Relaxed structures from a DFT study of the reaction SiH2I2(g) → SiH2I* + I* (dissociative adsorption; the two halves go to neighbouring atoms of two dimers in one row) at whichever two nearby dimer atoms give the lowest path (bare Si and bare Si) on clean Si(001)-2×1

They can include metastable forms and reference structures, such as a clean host or a free molecule. Learned potentials proposed many of the starting structures, and made any amorphous part.

A slab (H34I2Si113), relaxed in r2SCAN+rVV10 with the first 64 atoms held:
149
Lattice="15.3748 0 0 0 15.3748 0 0 0 27.5" pbc="T T F"
H 1.922 0.789 6
H 5.766 0.789 6
H 9.609 0.789 6
H 13.453 0.789 6
H 1.922 3.055 6
H 5.766 3.055 6
H 9.609 3.055 6
H 13.453 3.055 6
H 1.922 4.633 6
H 5.766 4.633 6
H 9.609 4.633 6
H 13.453 4.633 6
H 1.922 6.899 6
H 5.766 6.899 6
H 9.609 6.899 6
H 13.453 6.899 6
H 1.922 8.476 6
H 5.766 8.476 6
H 9.609 8.476 6
H 13.453 8.476 6
H 1.922 10.742 6
H 5.766 10.742 6
H 9.609 10.742 6
H 13.453 10.742 6
H 1.922 12.32 6
H 5.766 12.32 6
H 9.609 12.32 6
H 13.453 12.32 6
H 1.922 14.586 6
H 5.766 14.586 6
H 9.609 14.586 6
H 13.453 14.586 6
Si 1.922 1.922 6.968
Si 5.766 1.922 6.968
Si 9.609 1.922 6.968
Si 13.453 1.922 6.968
Si 1.922 5.766 6.968
Si 5.766 5.766 6.968
Si 9.609 5.766 6.968
Si 13.453 5.766 6.968
Si 1.922 9.609 6.968
Si 5.766 9.609 6.968
Si 9.609 9.609 6.968
Si 13.453 9.609 6.968
Si 1.922 13.453 6.968
Si 5.766 13.453 6.968
Si 9.609 13.453 6.968
Si 13.453 13.453 6.968
Si 0 1.922 8.327
Si 3.844 1.922 8.327
Si 7.687 1.922 8.327
Si 11.531 1.922 8.327
Si 0 5.766 8.327
Si 3.844 5.766 8.327
Si 7.687 5.766 8.327
Si 11.531 5.766 8.327
Si 0 9.609 8.327
Si 3.844 9.609 8.327
Si 7.687 9.609 8.327
Si 11.531 9.609 8.327
Si 0 13.453 8.327
Si 3.844 13.453 8.327
Si 7.687 13.453 8.327
Si 11.531 13.453 8.327
Si 3.862 0 9.687
Si 7.628 0 9.684
Si 11.547 0.001 9.684
Si 15.31 0 9.682
Si 3.91 3.843 9.683
Si 7.67 3.844 9.685
Si 11.592 3.843 9.682
Si 15.358 3.844 9.685
Si 3.861 7.687 9.686
Si 7.628 7.688 9.685
Si 11.544 7.687 9.686
Si 15.307 7.687 9.681
Si 3.91 11.531 9.68
Si 7.674 11.531 9.685
Si 11.595 11.531 9.679
Si 15.357 11.532 9.683
Si 1.89 -0.001 10.941
Si 9.583 -0.001 10.946
Si 1.954 3.843 10.939
Si 9.637 3.843 10.942
Si 1.888 7.685 10.938
Si 1.953 11.533 10.933
Si 9.644 11.532 10.939
Si 9.58 7.693 10.952
Si 5.741 0.001 11.143
Si 5.795 3.843 11.144
Si 13.48 3.843 11.139
Si 5.739 7.686 11.143
Si 13.421 7.69 11.141
Si 5.795 11.532 11.139
Si 13.48 11.532 11.138
Si 13.423 15.373 11.141
Si 1.92 1.922 12.268
Si 9.608 1.923 12.271
Si 1.92 5.764 12.268
Si 9.611 5.764 12.27
Si 1.912 9.611 12.257
Si 9.612 9.616 12.273
Si 1.922 13.45 12.267
Si 9.616 13.452 12.264
Si 13.447 1.922 12.548
Si 13.447 5.765 12.546
Si 5.77 9.61 12.548
Si 13.439 9.613 12.549
Si 5.776 13.452 12.549
Si 13.442 13.451 12.548
Si 5.769 1.921 12.556
Si 5.767 5.764 12.553
Si 0.101 1.814 13.8
Si 7.795 1.808 13.814
Si 3.736 2.033 13.804
Si 11.422 2.027 13.805
Si 3.736 5.66 13.805
Si 11.424 5.66 13.805
Si 0.1 5.869 13.798
Si 7.795 5.864 13.806
Si 0.097 9.506 13.795
Si 7.808 9.518 13.784
Si 3.731 9.717 13.783
Si 11.42 9.741 13.817
Si 11.42 13.326 13.811
Si 3.745 13.356 13.795
Si 7.818 13.536 13.774
Si 0.099 13.557 13.799
Si 2.849 0.005 14.535
Si 0.983 3.842 14.539
Si 8.684 3.837 14.546
Si 2.844 7.69 14.529
Si 10.553 7.701 14.522
Si 0.979 11.531 14.541
Si 10.547 15.361 14.525
Si 8.583 11.526 14.731
Si 0.621 7.69 15.249
Si 8.333 7.696 15.227
Si 3.219 11.534 15.239
Si 8.324 15.348 15.24
Si 3.209 3.847 15.264
Si 10.909 3.843 15.265
Si 10.922 11.535 15.323
Si 0.624 15.372 15.256
H 5.596 9.247 16.13
I 7.356 11.717 17.259
Si 5.749 9.802 17.489
H 4.535 10.422 18.047
I 6.592 8.14 19.033

A slab (H34I2Si113), relaxed in r2SCAN+rVV10 with the first 64 atoms held:
149
Lattice="15.3748 0 0 0 15.3748 0 0 0 27.5" pbc="T T F"
H 1.922 0.789 6
H 5.766 0.789 6
H 9.609 0.789 6
H 13.453 0.789 6
H 1.922 3.055 6
H 5.766 3.055 6
H 9.609 3.055 6
H 13.453 3.055 6
H 1.922 4.633 6
H 5.766 4.633 6
H 9.609 4.633 6
H 13.453 4.633 6
H 1.922 6.899 6
H 5.766 6.899 6
H 9.609 6.899 6
H 13.453 6.899 6
H 1.922 8.476 6
H 5.766 8.476 6
H 9.609 8.476 6
H 13.453 8.476 6
H 1.922 10.742 6
H 5.766 10.742 6
H 9.609 10.742 6
H 13.453 10.742 6
H 1.922 12.32 6
H 5.766 12.32 6
H 9.609 12.32 6
H 13.453 12.32 6
H 1.922 14.586 6
H 5.766 14.586 6
H 9.609 14.586 6
H 13.453 14.586 6
Si 1.922 1.922 6.968
Si 5.766 1.922 6.968
Si 9.609 1.922 6.968
Si 13.453 1.922 6.968
Si 1.922 5.766 6.968
Si 5.766 5.766 6.968
Si 9.609 5.766 6.968
Si 13.453 5.766 6.968
Si 1.922 9.609 6.968
Si 5.766 9.609 6.968
Si 9.609 9.609 6.968
Si 13.453 9.609 6.968
Si 1.922 13.453 6.968
Si 5.766 13.453 6.968
Si 9.609 13.453 6.968
Si 13.453 13.453 6.968
Si 0 1.922 8.327
Si 3.844 1.922 8.327
Si 7.687 1.922 8.327
Si 11.531 1.922 8.327
Si 0 5.766 8.327
Si 3.844 5.766 8.327
Si 7.687 5.766 8.327
Si 11.531 5.766 8.327
Si 0 9.609 8.327
Si 3.844 9.609 8.327
Si 7.687 9.609 8.327
Si 11.531 9.609 8.327
Si 0 13.453 8.327
Si 3.844 13.453 8.327
Si 7.687 13.453 8.327
Si 11.531 13.453 8.327
Si 3.861 0 9.686
Si 7.627 -0.001 9.685
Si 11.549 0.002 9.683
Si 15.31 -0.001 9.683
Si 3.908 3.843 9.683
Si 7.67 3.843 9.685
Si 11.593 3.843 9.682
Si 15.359 3.844 9.684
Si 3.86 7.687 9.686
Si 7.627 7.688 9.685
Si 11.545 7.687 9.686
Si 15.308 7.688 9.682
Si 3.908 11.531 9.68
Si 7.673 11.531 9.684
Si 11.597 11.53 9.678
Si 15.357 11.533 9.683
Si 1.891 0.002 10.942
Si 9.585 -0.001 10.943
Si 1.954 3.847 10.941
Si 9.638 3.841 10.942
Si 1.889 7.69 10.939
Si 9.581 7.691 10.95
Si 1.952 11.537 10.934
Si 9.644 11.528 10.935
Si 5.738 0 11.144
Si 5.794 3.841 11.144
Si 13.482 3.843 11.139
Si 5.738 7.686 11.143
Si 13.421 7.69 11.142
Si 5.793 11.53 11.139
Si 13.481 11.532 11.139
Si 13.422 15.371 11.142
Si 1.92 1.925 12.267
Si 9.608 1.921 12.271
Si 1.921 5.769 12.27
Si 9.612 5.762 12.268
Si 1.915 9.618 12.258
Si 9.61 9.613 12.272
Si 1.922 13.454 12.269
Si 9.623 13.45 12.256
Si 13.448 1.92 12.548
Si 13.454 5.765 12.545
Si 5.765 9.609 12.549
Si 13.442 9.614 12.55
Si 5.768 13.45 12.547
Si 5.764 1.921 12.556
Si 5.764 5.763 12.552
Si 13.441 13.449 12.551
Si 0.101 1.814 13.799
Si 7.792 1.805 13.812
Si 3.732 2.031 13.807
Si 11.423 2.023 13.805
Si 3.736 5.659 13.807
Si 11.431 5.654 13.798
Si 0.103 5.876 13.803
Si 7.795 5.856 13.801
Si 0.1 9.504 13.795
Si 7.803 9.516 13.783
Si 3.73 9.72 13.786
Si 11.421 9.743 13.814
Si 3.741 13.346 13.806
Si 11.417 13.321 13.816
Si 7.82 13.538 13.756
Si 0.099 13.557 13.798
Si 2.847 -0.001 14.536
Si 0.979 3.845 14.538
Si 8.688 3.831 14.543
Si 2.853 7.694 14.533
Si 10.564 7.697 14.508
Si 0.982 11.53 14.534
Si 10.547 15.358 14.529
Si 8.589 11.526 14.71
Si 8.346 7.688 15.212
Si 8.319 15.342 15.235
Si 3.203 3.846 15.265
Si 10.913 3.842 15.263
Si 0.625 7.693 15.261
Si 3.211 11.524 15.256
Si 10.914 11.53 15.331
Si 0.621 15.372 15.256
I 7.111 11.879 17.103
I 5.045 8.332 17.445
H 8.167 8.989 18.125
Si 6.878 9.684 18.281
H 6.569 10.095 19.665

A slab (H34I2Si113), relaxed in r2SCAN+rVV10 with the first 64 atoms held:
149
Lattice="15.3748 0 0 0 15.3748 0 0 0 27.5" pbc="T T F"
H 1.922 0.789 6
H 5.766 0.789 6
H 9.609 0.789 6
H 13.453 0.789 6
H 1.922 3.055 6
H 5.766 3.055 6
H 9.609 3.055 6
H 13.453 3.055 6
H 1.922 4.633 6
H 5.766 4.633 6
H 9.609 4.633 6
H 13.453 4.633 6
H 1.922 6.899 6
H 5.766 6.899 6
H 9.609 6.899 6
H 13.453 6.899 6
H 1.922 8.476 6
H 5.766 8.476 6
H 9.609 8.476 6
H 13.453 8.476 6
H 1.922 10.742 6
H 5.766 10.742 6
H 9.609 10.742 6
H 13.453 10.742 6
H 1.922 12.32 6
H 5.766 12.32 6
H 9.609 12.32 6
H 13.453 12.32 6
H 1.922 14.586 6
H 5.766 14.586 6
H 9.609 14.586 6
H 13.453 14.586 6
Si 1.922 1.922 6.968
Si 5.766 1.922 6.968
Si 9.609 1.922 6.968
Si 13.453 1.922 6.968
Si 1.922 5.766 6.968
Si 5.766 5.766 6.968
Si 9.609 5.766 6.968
Si 13.453 5.766 6.968
Si 1.922 9.609 6.968
Si 5.766 9.609 6.968
Si 9.609 9.609 6.968
Si 13.453 9.609 6.968
Si 1.922 13.453 6.968
Si 5.766 13.453 6.968
Si 9.609 13.453 6.968
Si 13.453 13.453 6.968
Si 0 1.922 8.327
Si 3.844 1.922 8.327
Si 7.687 1.922 8.327
Si 11.531 1.922 8.327
Si 0 5.766 8.327
Si 3.844 5.766 8.327
Si 7.687 5.766 8.327
Si 11.531 5.766 8.327
Si 0 9.609 8.327
Si 3.844 9.609 8.327
Si 7.687 9.609 8.327
Si 11.531 9.609 8.327
Si 0 13.453 8.327
Si 3.844 13.453 8.327
Si 7.687 13.453 8.327
Si 11.531 13.453 8.327
Si 3.862 0 9.684
Si 7.627 0 9.682
Si 11.549 0 9.685
Si 15.311 0 9.683
Si 3.909 3.843 9.681
Si 7.672 3.843 9.685
Si 11.592 3.844 9.685
Si 15.357 3.843 9.686
Si 3.86 7.688 9.685
Si 7.623 7.687 9.68
Si 11.546 7.688 9.685
Si 15.309 7.687 9.68
Si 3.908 11.53 9.682
Si 7.67 11.532 9.684
Si 11.591 11.53 9.684
Si 15.358 11.532 9.685
Si 1.892 -0.001 10.94
Si 9.582 0.003 10.941
Si 1.954 3.843 10.939
Si 9.637 3.848 10.948
Si 1.889 7.687 10.937
Si 9.575 7.69 10.939
Si 1.953 11.53 10.941
Si 9.634 11.532 10.944
Si 13.426 0.002 11.144
Si 5.795 3.844 11.139
Si 13.48 3.842 11.144
Si 5.738 7.687 11.14
Si 13.425 7.687 11.14
Si 5.795 11.527 11.141
Si 13.481 11.533 11.142
Si 5.74 15.373 11.14
Si 1.928 1.921 12.266
Si 9.612 1.923 12.271
Si 1.923 5.766 12.265
Si 9.61 5.771 12.266
Si 1.92 9.607 12.266
Si 9.606 9.612 12.264
Si 1.926 13.452 12.268
Si 9.613 13.456 12.267
Si 5.771 1.921 12.547
Si 5.771 5.766 12.546
Si 13.451 5.765 12.549
Si 13.45 9.61 12.547
Si 5.771 13.449 12.546
Si 13.453 1.921 12.556
Si 5.772 9.606 12.551
Si 13.456 13.455 12.551
Si 0.113 1.812 13.802
Si 7.796 1.81 13.803
Si 3.745 2.028 13.799
Si 11.425 2.031 13.813
Si 3.741 5.661 13.799
Si 11.41 5.672 13.78
Si 0.106 5.869 13.799
Si 7.796 5.873 13.801
Si 0.103 9.501 13.802
Si 7.796 9.489 13.813
Si 3.739 9.711 13.799
Si 11.408 9.706 13.769
Si 3.745 13.342 13.801
Si 11.428 13.352 13.804
Si 0.111 13.559 13.804
Si 7.798 13.552 13.8
Si 10.533 0.002 14.543
Si 0.998 3.842 14.534
Si 8.676 3.844 14.528
Si 2.853 7.685 14.542
Si 0.995 11.528 14.536
Si 8.686 11.519 14.524
Si 2.868 15.373 14.537
Si 10.654 7.692 14.719
Si 10.895 3.862 15.245
Si 10.912 11.52 15.237
Si 0.644 -0.001 15.259
Si 3.223 3.844 15.257
Si 0.622 7.685 15.261
Si 8.311 7.674 15.281
Si 3.22 11.526 15.257
Si 8.306 15.368 15.26
I 11.806 7.734 17.225
H 9.23 9.7 17.366
Si 9.752 8.698 18.31
H 8.873 7.564 18.633
I 10.505 9.784 20.354

A slab (H37I2Si113, net moment 1 μB), relaxed in r2SCAN+rVV10 with the first 64 atoms held:
152
Lattice="15.3748 0 0 0 15.3748 0 0 0 27.5" pbc="T T F"
H 1.922 0.789 6
H 5.766 0.789 6
H 9.609 0.789 6
H 13.453 0.789 6
H 1.922 3.055 6
H 5.766 3.055 6
H 9.609 3.055 6
H 13.453 3.055 6
H 1.922 4.633 6
H 5.766 4.633 6
H 9.609 4.633 6
H 13.453 4.633 6
H 1.922 6.899 6
H 5.766 6.899 6
H 9.609 6.899 6
H 13.453 6.899 6
H 1.922 8.476 6
H 5.766 8.476 6
H 9.609 8.476 6
H 13.453 8.476 6
H 1.922 10.742 6
H 5.766 10.742 6
H 9.609 10.742 6
H 13.453 10.742 6
H 1.922 12.32 6
H 5.766 12.32 6
H 9.609 12.32 6
H 13.453 12.32 6
H 1.922 14.586 6
H 5.766 14.586 6
H 9.609 14.586 6
H 13.453 14.586 6
Si 1.922 1.922 6.968
Si 5.766 1.922 6.968
Si 9.609 1.922 6.968
Si 13.453 1.922 6.968
Si 1.922 5.766 6.968
Si 5.766 5.766 6.968
Si 9.609 5.766 6.968
Si 13.453 5.766 6.968
Si 1.922 9.609 6.968
Si 5.766 9.609 6.968
Si 9.609 9.609 6.968
Si 13.453 9.609 6.968
Si 1.922 13.453 6.968
Si 5.766 13.453 6.968
Si 9.609 13.453 6.968
Si 13.453 13.453 6.968
Si 0 1.922 8.327
Si 3.844 1.922 8.327
Si 7.687 1.922 8.327
Si 11.531 1.922 8.327
Si 0 5.766 8.327
Si 3.844 5.766 8.327
Si 7.687 5.766 8.327
Si 11.531 5.766 8.327
Si 0 9.609 8.327
Si 3.844 9.609 8.327
Si 7.687 9.609 8.327
Si 11.531 9.609 8.327
Si 0 13.453 8.327
Si 3.844 13.453 8.327
Si 7.687 13.453 8.327
Si 11.531 13.453 8.327
Si 3.859 0 9.688
Si 7.631 0.001 9.698
Si 11.542 0.003 9.7
Si 15.334 0 9.683
Si 3.878 3.839 9.679
Si 7.655 3.842 9.678
Si 11.597 3.84 9.677
Si 15.362 3.843 9.684
Si 3.852 7.689 9.674
Si 7.64 7.688 9.682
Si 11.582 7.69 9.67
Si 15.344 7.688 9.681
Si 3.881 11.533 9.684
Si 7.654 11.532 9.684
Si 11.585 11.53 9.687
Si 15.357 11.531 9.687
Si 9.632 3.836 10.918
Si 9.621 7.701 10.915
Si 9.62 11.529 10.942
Si 9.578 0.002 10.992
Si 1.938 3.842 10.966
Si 1.911 7.689 10.968
Si 1.936 11.533 10.966
Si 1.903 15.373 10.965
Si 5.769 3.827 11.121
Si 13.481 3.843 11.135
Si 5.733 7.696 11.11
Si 13.456 7.69 11.126
Si 5.771 11.542 11.133
Si 13.473 11.528 11.14
Si 5.737 15.37 11.148
Si 13.439 15.372 11.127
Si 9.668 5.768 12.199
Si 1.917 1.92 12.283
Si 9.578 1.956 12.304
Si 1.929 5.765 12.282
Si 1.922 9.612 12.286
Si 9.624 9.601 12.253
Si 9.57 13.431 12.298
Si 1.919 13.453 12.286
Si 13.491 1.916 12.534
Si 5.704 5.766 12.486
Si 13.501 5.769 12.529
Si 5.716 9.609 12.518
Si 13.48 9.604 12.542
Si 13.482 13.456 12.537
Si 5.728 1.92 12.553
Si 5.74 13.453 12.562
Si 7.792 5.802 13.589
Si 11.451 5.772 13.736
Si 7.772 9.603 13.701
Si 0.118 1.815 13.817
Si 7.751 1.841 13.824
Si 3.716 2.022 13.813
Si 11.454 1.956 13.77
Si 3.731 5.661 13.814
Si 0.127 5.869 13.81
Si 0.116 9.504 13.811
Si 11.429 9.608 13.761
Si 3.726 9.72 13.816
Si 3.722 13.35 13.817
Si 11.442 13.404 13.771
Si 7.771 13.503 13.821
Si 0.113 13.558 13.814
Si 0.983 3.842 14.534
Si 2.871 7.69 14.529
Si 0.98 11.531 14.526
Si 2.854 15.372 14.539
Si 10.469 15.369 14.554
Si 8.429 3.895 14.771
Si 8.422 7.661 14.883
Si 8.378 11.505 14.935
Si 10.82 3.873 14.973
Si 10.824 7.675 14.97
Si 10.785 11.507 15.003
Si 8.259 15.365 15.233
Si 3.208 3.841 15.269
Si 0.648 7.687 15.262
Si 3.198 11.535 15.271
Si 0.631 15.372 15.272
H 11.235 3.885 16.405
H 11.294 7.657 16.386
H 11.284 11.515 16.407
Si 7.439 7.216 16.949
H 5.982 7.453 17.077
I 7.477 4.602 17.189
I 7.45 11.142 17.226
H 8.141 7.555 18.207

A slab (H34I2Si113), relaxed in r2SCAN+rVV10 with the first 64 atoms held:
149
Lattice="15.3748 0 0 0 15.3748 0 0 0 27.5" pbc="T T F"
H 1.922 0.789 6
H 5.766 0.789 6
H 9.609 0.789 6
H 13.453 0.789 6
H 1.922 3.055 6
H 5.766 3.055 6
H 9.609 3.055 6
H 13.453 3.055 6
H 1.922 4.633 6
H 5.766 4.633 6
H 9.609 4.633 6
H 13.453 4.633 6
H 1.922 6.899 6
H 5.766 6.899 6
H 9.609 6.899 6
H 13.453 6.899 6
H 1.922 8.476 6
H 5.766 8.476 6
H 9.609 8.476 6
H 13.453 8.476 6
H 1.922 10.742 6
H 5.766 10.742 6
H 9.609 10.742 6
H 13.453 10.742 6
H 1.922 12.32 6
H 5.766 12.32 6
H 9.609 12.32 6
H 13.453 12.32 6
H 1.922 14.586 6
H 5.766 14.586 6
H 9.609 14.586 6
H 13.453 14.586 6
Si 1.922 1.922 6.968
Si 5.766 1.922 6.968
Si 9.609 1.922 6.968
Si 13.453 1.922 6.968
Si 1.922 5.766 6.968
Si 5.766 5.766 6.968
Si 9.609 5.766 6.968
Si 13.453 5.766 6.968
Si 1.922 9.609 6.968
Si 5.766 9.609 6.968
Si 9.609 9.609 6.968
Si 13.453 9.609 6.968
Si 1.922 13.453 6.968
Si 5.766 13.453 6.968
Si 9.609 13.453 6.968
Si 13.453 13.453 6.968
Si 0 1.922 8.327
Si 3.844 1.922 8.327
Si 7.687 1.922 8.327
Si 11.531 1.922 8.327
Si 0 5.766 8.327
Si 3.844 5.766 8.327
Si 7.687 5.766 8.327
Si 11.531 5.766 8.327
Si 0 9.609 8.327
Si 3.844 9.609 8.327
Si 7.687 9.609 8.327
Si 11.531 9.609 8.327
Si 0 13.453 8.327
Si 3.844 13.453 8.327
Si 7.687 13.453 8.327
Si 11.531 13.453 8.327
Si 3.865 0.002 9.691
Si 7.631 0 9.694
Si 11.532 0.002 9.698
Si 15.311 0.002 9.681
Si 3.9 3.839 9.674
Si 7.671 3.841 9.681
Si 11.595 3.84 9.68
Si 15.355 3.843 9.687
Si 3.861 7.688 9.678
Si 7.646 7.69 9.686
Si 11.571 7.692 9.672
Si 15.321 7.686 9.679
Si 3.9 11.533 9.678
Si 7.665 11.53 9.684
Si 11.578 11.529 9.689
Si 15.353 11.531 9.686
Si 1.89 0.002 10.941
Si 1.952 3.842 10.94
Si 9.64 3.827 10.936
Si 1.898 7.686 10.942
Si 9.62 7.698 10.931
Si 1.948 11.533 10.94
Si 9.572 0.007 10.988
Si 9.622 11.527 10.958
Si 13.423 0.013 11.136
Si 5.782 3.826 11.122
Si 13.478 3.842 11.145
Si 5.741 7.688 11.121
Si 13.44 7.679 11.135
Si 5.782 11.543 11.134
Si 13.471 11.531 11.141
Si 5.743 0.005 11.155
Si 9.684 5.768 12.208
Si 1.917 1.923 12.27
Si 9.59 1.94 12.318
Si 1.929 5.763 12.27
Si 1.923 9.61 12.266
Si 9.616 9.6 12.277
Si 9.567 13.438 12.291
Si 1.921 13.454 12.269
Si 5.743 5.753 12.5
Si 5.738 9.61 12.522
Si 13.468 9.602 12.539
Si 13.464 13.463 12.533
Si 5.77 1.931 12.57
Si 13.435 1.924 12.56
Si 13.449 5.764 12.55
Si 5.763 13.455 12.561
Si 7.827 5.768 13.614
Si 7.772 9.599 13.736
Si 0.097 1.816 13.803
Si 3.734 2.032 13.806
Si 11.417 2.069 13.839
Si 3.747 5.651 13.806
Si 11.42 5.657 13.79
Si 0.107 5.868 13.796
Si 0.112 9.497 13.801
Si 11.441 9.608 13.786
Si 3.734 9.722 13.804
Si 3.734 13.347 13.806
Si 11.433 13.436 13.77
Si 7.784 13.527 13.825
Si 0.104 13.563 13.803
Si 7.79 1.873 13.854
Si 2.85 0.002 14.54
Si 10.499 0.055 14.544
Si 0.988 3.841 14.538
Si 2.863 7.684 14.531
Si 0.988 11.531 14.532
Si 8.614 3.893 14.781
Si 8.43 7.646 14.891
Si 10.823 7.639 14.895
Si 8.376 11.525 14.932
Si 10.775 11.529 14.959
Si 8.286 0.003 15.24
Si 0.625 0.003 15.261
Si 3.214 3.842 15.271
Si 10.96 3.88 15.32
Si 0.64 7.68 15.255
Si 3.209 11.534 15.267
Si 7.421 7.181 16.945
H 5.972 7.49 17.027
I 7.363 4.601 17.146
I 7.435 11.236 17.225
H 8.098 7.537 18.212

A slab (H34I2Si113), relaxed in r2SCAN+rVV10 with the first 64 atoms held:
149
Lattice="15.3748 0 0 0 15.3748 0 0 0 27.5" pbc="T T F"
H 1.922 0.789 6
H 5.766 0.789 6
H 9.609 0.789 6
H 13.453 0.789 6
H 1.922 3.055 6
H 5.766 3.055 6
H 9.609 3.055 6
H 13.453 3.055 6
H 1.922 4.633 6
H 5.766 4.633 6
H 9.609 4.633 6
H 13.453 4.633 6
H 1.922 6.899 6
H 5.766 6.899 6
H 9.609 6.899 6
H 13.453 6.899 6
H 1.922 8.476 6
H 5.766 8.476 6
H 9.609 8.476 6
H 13.453 8.476 6
H 1.922 10.742 6
H 5.766 10.742 6
H 9.609 10.742 6
H 13.453 10.742 6
H 1.922 12.32 6
H 5.766 12.32 6
H 9.609 12.32 6
H 13.453 12.32 6
H 1.922 14.586 6
H 5.766 14.586 6
H 9.609 14.586 6
H 13.453 14.586 6
Si 1.922 1.922 6.968
Si 5.766 1.922 6.968
Si 9.609 1.922 6.968
Si 13.453 1.922 6.968
Si 1.922 5.766 6.968
Si 5.766 5.766 6.968
Si 9.609 5.766 6.968
Si 13.453 5.766 6.968
Si 1.922 9.609 6.968
Si 5.766 9.609 6.968
Si 9.609 9.609 6.968
Si 13.453 9.609 6.968
Si 1.922 13.453 6.968
Si 5.766 13.453 6.968
Si 9.609 13.453 6.968
Si 13.453 13.453 6.968
Si 0 1.922 8.327
Si 3.844 1.922 8.327
Si 7.687 1.922 8.327
Si 11.531 1.922 8.327
Si 0 5.766 8.327
Si 3.844 5.766 8.327
Si 7.687 5.766 8.327
Si 11.531 5.766 8.327
Si 0 9.609 8.327
Si 3.844 9.609 8.327
Si 7.687 9.609 8.327
Si 11.531 9.609 8.327
Si 0 13.453 8.327
Si 3.844 13.453 8.327
Si 7.687 13.453 8.327
Si 11.531 13.453 8.327
Si 3.874 0.002 9.692
Si 7.656 0.005 9.698
Si 11.563 0.001 9.685
Si 15.318 0 9.683
Si 3.892 3.843 9.677
Si 7.644 3.84 9.672
Si 11.567 3.84 9.691
Si 15.349 3.84 9.685
Si 3.868 7.687 9.689
Si 7.625 7.691 9.675
Si 11.559 7.689 9.674
Si 15.323 7.691 9.673
Si 3.896 11.531 9.675
Si 7.673 11.527 9.686
Si 11.583 11.53 9.692
Si 15.345 11.532 9.692
Si 1.899 0.001 10.942
Si 1.943 3.843 10.942
Si 9.592 3.83 10.937
Si 1.896 7.687 10.941
Si 9.587 7.691 10.914
Si 1.946 11.532 10.94
Si 9.617 0.016 10.97
Si 9.629 11.521 10.966
Si 5.77 3.843 11.13
Si 13.467 3.827 11.136
Si 5.749 7.678 11.147
Si 13.442 7.699 11.121
Si 5.784 11.53 11.122
Si 13.438 15.372 11.147
Si 5.763 0.013 11.15
Si 13.467 11.538 11.161
Si 9.54 5.77 12.203
Si 1.926 1.922 12.271
Si 9.623 1.939 12.314
Si 1.919 5.766 12.27
Si 1.927 9.61 12.266
Si 9.649 9.58 12.272
Si 1.924 13.452 12.268
Si 9.676 13.455 12.279
Si 13.479 5.767 12.5
Si 5.754 9.616 12.533
Si 5.753 13.448 12.53
Si 5.781 1.937 12.562
Si 13.449 1.917 12.566
Si 5.771 5.752 12.551
Si 13.458 9.602 12.557
Si 13.439 13.462 12.576
Si 11.396 5.773 13.614
Si 0.108 1.808 13.805
Si 11.429 1.865 13.844
Si 3.745 2.039 13.804
Si 7.798 2.082 13.841
Si 3.74 5.654 13.799
Si 7.808 5.655 13.78
Si 0.101 5.872 13.803
Si 0.114 9.502 13.802
Si 7.796 9.574 13.76
Si 3.739 9.721 13.806
Si 11.429 9.658 13.818
Si 3.739 13.345 13.803
Si 7.787 13.473 13.772
Si 11.415 13.469 13.849
Si 0.107 13.562 13.803
Si 2.868 0.006 14.536
Si 8.751 0.08 14.543
Si 0.984 3.84 14.536
Si 2.867 7.685 14.538
Si 0.995 11.534 14.536
Si 8.803 11.528 14.549
Si 10.612 3.887 14.763
Si 8.407 7.624 14.928
Si 10.816 7.638 14.909
Si 10.999 11.542 15.209
Si 10.956 15.367 15.226
Si 3.207 3.849 15.263
Si 8.272 3.89 15.315
Si 0.639 7.687 15.26
Si 3.22 11.533 15.268
Si 0.645 15.372 15.262
Si 11.742 7.103 16.988
I 11.869 4.539 17.14
H 13.175 7.459 17.127
I 7.527 7.676 17.248
H 11.003 7.437 18.227
